Relaxed structures: Pnma SrCO3(001) on Pn-3m Cu2O(111)

2 cells of SrCO3(001) on 2 of Cu2O(111), with [100] along [10-1]; the film is strained by +1.7% and +1.4% in the plane and −1.1% along its normal. The learned potential PET-MAD placed the film on the substrate, for up to three pairs of terminations. DFT then relaxed up to 6 Å on each side of the interface, with the rest of the substrate held and the rest of the film rigid, and the same atoms of each slab alone.

The interface (20 C, 72 Cu, 96 O and 20 Sr atoms), relaxed in r2SCAN+rVV10:
208
Lattice="5.996 0 0 0 10.3853 0 0 0 56" pbc="T T F"
O 2.999 1.243 7.166
O 0.001 6.436 7.166
Cu 1.519 0.443 7.82
Cu 4.487 0.474 7.837
Cu 2.973 2.923 7.832
Cu 4.517 5.636 7.82
Cu 1.489 5.667 7.837
Cu 5.971 8.116 7.832
Cu 0.066 2.376 8.05
Cu 3.064 7.569 8.05
O 2.997 4.707 8.323
O 5.995 9.9 8.323
O 5.98 3.453 9.612
O 2.982 8.646 9.612
Cu 3.002 4.97 10.162
Cu 5.988 5.177 10.19
Cu 0.004 10.162 10.162
Cu 2.99 10.37 10.19
Cu 1.473 2.617 10.284
Cu 4.5 2.603 10.277
Cu 1.502 7.796 10.277
Cu 4.471 7.809 10.284
O 2.985 1.713 10.798
O 5.983 6.906 10.798
O 0 0 11.996
O 2.998 5.193 11.996
Cu 0 1.731 12.608
Cu 2.998 1.731 12.608
Cu 1.499 4.327 12.608
Cu 4.497 4.327 12.608
Cu 0 6.923 12.608
Cu 2.998 6.923 12.608
Cu 1.499 9.52 12.608
Cu 4.497 9.52 12.608
O 0 3.462 13.22
O 2.998 8.654 13.22
O 2.998 1.731 14.444
O 0 6.923 14.444
Cu 1.499 0.865 15.056
Cu 4.497 0.865 15.056
Cu 0 3.462 15.056
Cu 2.998 3.462 15.056
Cu 1.499 6.058 15.056
Cu 4.497 6.058 15.056
Cu 0 8.654 15.056
Cu 2.998 8.654 15.056
O 0 0 15.668
O 2.998 5.193 15.668
O 0 3.462 16.892
O 2.998 8.654 16.892
Cu 0 0 17.504
Cu 2.998 0 17.504
Cu 1.499 2.596 17.504
Cu 4.497 2.596 17.504
Cu 0 5.193 17.504
Cu 2.998 5.193 17.504
Cu 1.499 7.789 17.504
Cu 4.497 7.789 17.504
O 2.998 1.731 18.116
O 0 6.923 18.116
O 0 0 19.34
O 2.998 5.193 19.34
Cu 0 1.731 19.951
Cu 2.998 1.731 19.951
Cu 1.499 4.327 19.951
Cu 4.497 4.327 19.951
Cu 0 6.923 19.951
Cu 2.998 6.923 19.951
Cu 1.499 9.52 19.951
Cu 4.497 9.52 19.951
O 0 3.462 20.563
O 2.998 8.654 20.563
O 2.998 1.731 21.787
O 0 6.923 21.787
Cu 1.499 0.865 22.399
Cu 4.497 0.865 22.399
Cu 0 3.462 22.399
Cu 2.998 3.462 22.399
Cu 1.499 6.058 22.399
Cu 4.497 6.058 22.399
Cu 0 8.654 22.399
Cu 2.998 8.654 22.399
O 0.001 0 22.985
O 2.998 5.191 22.99
O 0.011 3.451 24.223
O 2.996 8.671 24.221
Cu 3.009 0.046 24.823
Cu 5.924 0.024 24.811
Cu 0.004 5.213 24.805
Cu 3.061 5.225 24.818
Cu 1.476 7.788 24.827
Cu 1.528 2.596 24.877
Cu 4.493 2.587 24.869
Cu 4.499 7.783 24.854
O 5.991 6.919 25.531
O 3.008 1.739 25.592
O 5.897 0.045 26.643
O 3.096 5.254 26.653
Cu 1.516 9.562 26.803
Cu 1.489 4.398 26.895
Cu 5.96 1.835 27.069
Cu 4.62 4.354 27.117
Cu 3.025 7.032 27.097
Cu 4.361 9.548 27.108
Cu 5.99 6.671 27.395
Cu 3.28 1.691 27.456
O 0.113 3.528 27.742
O 2.867 8.729 27.724
O 3.324 1.994 29.328
O 0.193 6.871 29.266
O 0.513 1.047 29.65
Sr 1.502 9.013 29.727
Sr 1.325 3.515 29.806
C 3.216 1.307 30.428
O 3.427 0.057 30.483
C 0.094 6.467 30.486
O 3.227 7.449 30.487
O 2.826 5.247 30.629
O 5.849 5.259 30.809
C 0.209 1.068 30.878
C 3.155 6.365 31.151
O 0.305 7.355 31.413
O 2.849 1.968 31.484
O 5.917 2.182 31.484
O 0.285 10.373 31.59
Sr 4.393 8.869 32.224
Sr 4.291 3.921 32.258
O 3.453 6.395 32.427
Sr 1.246 1.273 33.582
O 2.157 3.83 33.629
Sr 1.256 6.462 33.649
O 2.214 9.033 33.624
O 5.083 2.747 34.452
O 5.441 4.948 34.479
O 5.083 7.94 34.452
O 5.441 10.14 34.479
C 2.265 3.841 34.908
C 2.265 9.033 34.908
C 5.263 3.842 35.122
C 5.263 9.034 35.122
O 2.096 2.752 35.58
O 2.441 4.942 35.552
O 2.096 7.944 35.58
O 2.441 10.134 35.552
Sr 4.247 1.255 36.396
O 5.194 3.832 36.41
Sr 4.247 6.447 36.396
O 5.194 9.024 36.41
O 0.393 1.27 37.777
Sr 1.34 3.841 37.792
O 0.393 6.463 37.777
Sr 1.34 9.033 37.792
O 3.138 0.156 38.64
O 3.502 2.347 38.607
O 3.138 5.348 38.64
O 3.502 7.54 38.607
C 0.324 1.258 39.066
C 0.324 6.45 39.066
C 3.322 1.26 39.279
C 3.322 6.452 39.279
O 0.144 0.15 39.709
O 0.506 2.351 39.739
O 0.144 5.343 39.709
O 0.506 7.544 39.739
O 3.389 1.263 40.564
Sr 4.338 3.841 40.552
O 3.389 6.456 40.564
Sr 4.338 9.034 40.552
Sr 1.25 1.26 41.949
O 2.196 3.833 41.935
Sr 1.25 6.453 41.949
O 2.196 9.025 41.935
O 5.083 2.747 42.764
O 5.441 4.948 42.791
O 5.083 7.94 42.764
O 5.441 10.14 42.791
C 2.265 3.841 43.22
C 2.265 9.033 43.22
C 5.263 3.842 43.434
C 5.263 9.034 43.434
O 2.096 2.752 43.892
O 2.441 4.942 43.864
O 2.096 7.944 43.892
O 2.441 10.134 43.864
Sr 4.245 1.269 44.703
O 5.185 3.834 44.714
Sr 4.245 6.462 44.703
O 5.185 9.027 44.714
O 0.408 1.249 46.072
Sr 1.341 3.874 46.079
O 0.408 6.442 46.072
Sr 1.341 9.066 46.079
O 3.283 2.38 46.946
O 3.283 7.572 46.946
O 3.281 0.158 46.959
O 3.281 5.35 46.959
C 0.314 1.265 47.363
C 0.314 6.457 47.363
C 3.346 1.272 47.624
C 3.346 6.465 47.624
O 0.282 0.148 47.998
O 0.282 2.398 47.969
O 0.282 5.341 47.998
O 0.282 7.591 47.969
Sr 4.434 3.864 48.575
Sr 4.434 9.057 48.575
O 3.556 1.278 48.874
O 3.556 6.471 48.874

The strained slab of Pnma SrCO3(001) alone (20 C, 60 O and 20 Sr atoms), relaxed in r2SCAN+rVV10:
100
Lattice="5.996 0 0 0 10.3853 0 0 0 33.6" pbc="T T F"
O 0.567 1.285 7.101
O 0.567 6.477 7.101
Sr 1.446 3.869 7.376
Sr 1.446 9.062 7.376
O 3.292 0.15 7.979
O 3.291 2.403 8.005
O 3.292 5.343 7.979
O 3.291 7.596 8.005
C 0.367 1.278 8.354
C 0.367 6.471 8.354
C 3.33 1.269 8.611
C 3.33 6.461 8.61
O 0.307 0.161 9.019
O 0.306 2.389 9.03
O 0.307 5.354 9.019
O 0.306 7.581 9.03
O 3.434 1.254 9.903
Sr 4.358 3.878 9.889
O 3.434 6.446 9.903
Sr 4.358 9.071 9.889
Sr 1.27 1.27 11.257
O 2.201 3.836 11.255
Sr 1.27 6.463 11.257
O 2.201 9.028 11.255
O 5.102 2.749 12.08
O 5.461 4.95 12.108
O 5.102 7.942 12.08
O 5.461 10.142 12.108
C 2.284 3.843 12.537
C 2.284 9.035 12.537
C 5.282 3.844 12.75
C 5.282 9.036 12.75
O 2.115 2.754 13.209
O 2.46 4.944 13.18
O 2.115 7.946 13.209
O 2.46 10.136 13.18
Sr 4.266 1.257 14.025
O 5.213 3.834 14.038
Sr 4.266 6.449 14.025
O 5.213 9.026 14.038
O 0.412 1.272 15.405
Sr 1.359 3.842 15.42
O 0.412 6.465 15.405
Sr 1.359 9.035 15.42
O 3.522 2.349 16.236
O 3.522 7.542 16.236
O 3.158 0.158 16.268
O 3.158 5.35 16.268
C 0.343 1.26 16.694
C 0.343 6.452 16.694
C 3.342 1.262 16.907
C 3.342 6.454 16.907
O 0.163 0.152 17.337
O 0.163 5.345 17.337
O 0.525 2.353 17.367
O 0.525 7.546 17.367
O 3.409 1.265 18.192
Sr 4.357 3.843 18.181
O 3.409 6.458 18.192
Sr 4.357 9.036 18.181
Sr 1.269 1.262 19.578
O 2.215 3.834 19.563
Sr 1.269 6.455 19.578
O 2.215 9.027 19.563
O 5.102 2.749 20.392
O 5.461 4.95 20.419
O 5.102 7.942 20.392
O 5.461 10.142 20.419
C 2.284 3.843 20.849
C 2.284 9.035 20.849
C 5.282 3.844 21.062
C 5.282 9.036 21.062
O 2.115 2.754 21.52
O 2.46 4.944 21.492
O 2.115 7.946 21.52
O 2.46 10.136 21.492
Sr 4.265 1.271 22.331
O 5.204 3.836 22.342
Sr 4.265 6.464 22.331
O 5.204 9.028 22.342
O 0.428 1.251 23.7
Sr 1.36 3.876 23.707
O 0.428 6.444 23.7
Sr 1.36 9.069 23.707
O 3.3 0.16 24.587
O 3.302 2.381 24.575
O 3.3 5.353 24.587
O 3.302 7.574 24.575
C 0.333 1.267 24.991
C 0.333 6.459 24.991
C 3.366 1.274 25.252
C 3.366 6.467 25.252
O 0.302 0.15 25.626
O 0.301 2.4 25.598
O 0.302 5.343 25.626
O 0.301 7.593 25.598
Sr 4.453 3.866 26.203
Sr 4.453 9.059 26.203
O 3.575 1.28 26.502
O 3.575 6.473 26.502
